Relaxed crystal structures

LiVSi2O6 (C2/c), relaxed in PBE:
{"group": "C2/c", "cell": {"a": 9.822, "b": 8.62, "c": 5.352, "beta": 109.92}, "sites": [["Li", "4e", 0, 0.2372, 0.25], ["V", "4e", 0, 0.5924, 0.25], ["Si", "8f", 0.2043, 0.0916, 0.727], ["O", "8f", 0.1172, 0.4101, 0.1595], ["O", "8f", 0.1276, 0.26, 0.6743], ["O", "8f", 0.1461, 0.0097, 0.4309]]}

V2SiO7 (I-4), relaxed in PBE:
{"group": "I-4", "cell": {"a": 8.532, "c": 16.414}, "sites": [["Si", "2a", 0, 0, 0], ["Si", "2c", 0, 0.5, 0.25], ["V", "8g", 0.0937, 0.1671, 0.1656], ["O", "8g", 0.088, 0.1292, 0.0584], ["O", "8g", -0.0058, 0.3437, 0.1921], ["O", "8g", 0.2694, 0.176, 0.1959], ["O", "4e", 0, 0, 0.2088]]}

V3O7 (I-4), relaxed in PBE:
{"group": "I-4", "cell": {"a": 8.743, "c": 16.93}, "sites": [["V", "2a", 0, 0, 0], ["V", "2c", 0, 0.5, 0.25], ["V", "8g", 0.1064, 0.1538, 0.1688], ["O", "8g", 0.1031, 0.1224, 0.0632], ["O", "8g", 0.0203, 0.3389, 0.1911], ["O", "8g", 0.2777, 0.1556, 0.1993], ["O", "4e", 0, 0, 0.2117]]}

Li2VSiO5 (P4/nmm), relaxed in PBE:
{"group": "P4/nmm", "origin": 2, "cell": {"a": 6.555, "c": 4.424}, "sites": [["Li", "4e", 0, 0, 0.5], ["Si", "2a", 0.75, 0.25, 0], ["V", "2c", 0.25, 0.25, 0.2538], ["O", "2c", 0.25, 0.25, 0.6303], ["O", "8i", 0.25, 0.5466, 0.2162]]}

Li2VSiO5 (P4/nmm), relaxed in PBE:
{"group": "P4/nmm", "origin": 2, "cell": {"a": 6.385, "c": 4.535}, "sites": [["Li", "4e", 0, 0, 0.5], ["Si", "2a", 0.75, 0.25, 0], ["V", "2c", 0.25, 0.25, 0.0821], ["O", "2c", 0.25, 0.25, 0.7201], ["O", "8i", 0.25, 0.5436, 0.2178]]}

V2O5 (I41), relaxed in PBE:
{"group": "I4_1", "cell": {"a": 10.704, "c": 6.151}, "sites": [["V", "8b", -0.0916, 0.1307, -0.0182], ["O", "8b", -0.0869, 0.2511, 0.1848], ["O", "8b", -0.0357, 0.1854, -0.2373], ["O", "4a", 0, 0, 0.0643]]}

V2SiO7 (C2), relaxed in PBE:
{"group": "C2", "cell": {"a": 10.924, "b": 12.664, "c": 11.072, "beta": 132.13}, "sites": [["Si", "4c", 0.0138, 0, -0.1176], ["V", "4c", 0.2669, -0.1348, 0.1973], ["V", "4c", 0.1414, 0.1082, -0.2849], ["O", "2a", 0, 0.0681, 0], ["O", "2b", 0, 0.123, 0.5], ["O", "4c", 0.1739, -0.0797, 0.0033], ["O", "4c", -0.1579, -0.069, -0.244], ["O", "4c", 0.035, 0.079, -0.2182], ["O", "4c", 0.2386, -0.2742, 0.1875], ["O", "4c", 0.4575, -0.1069, 0.3284], ["O", "4c", 0.2644, 0.0154, -0.2348]]}
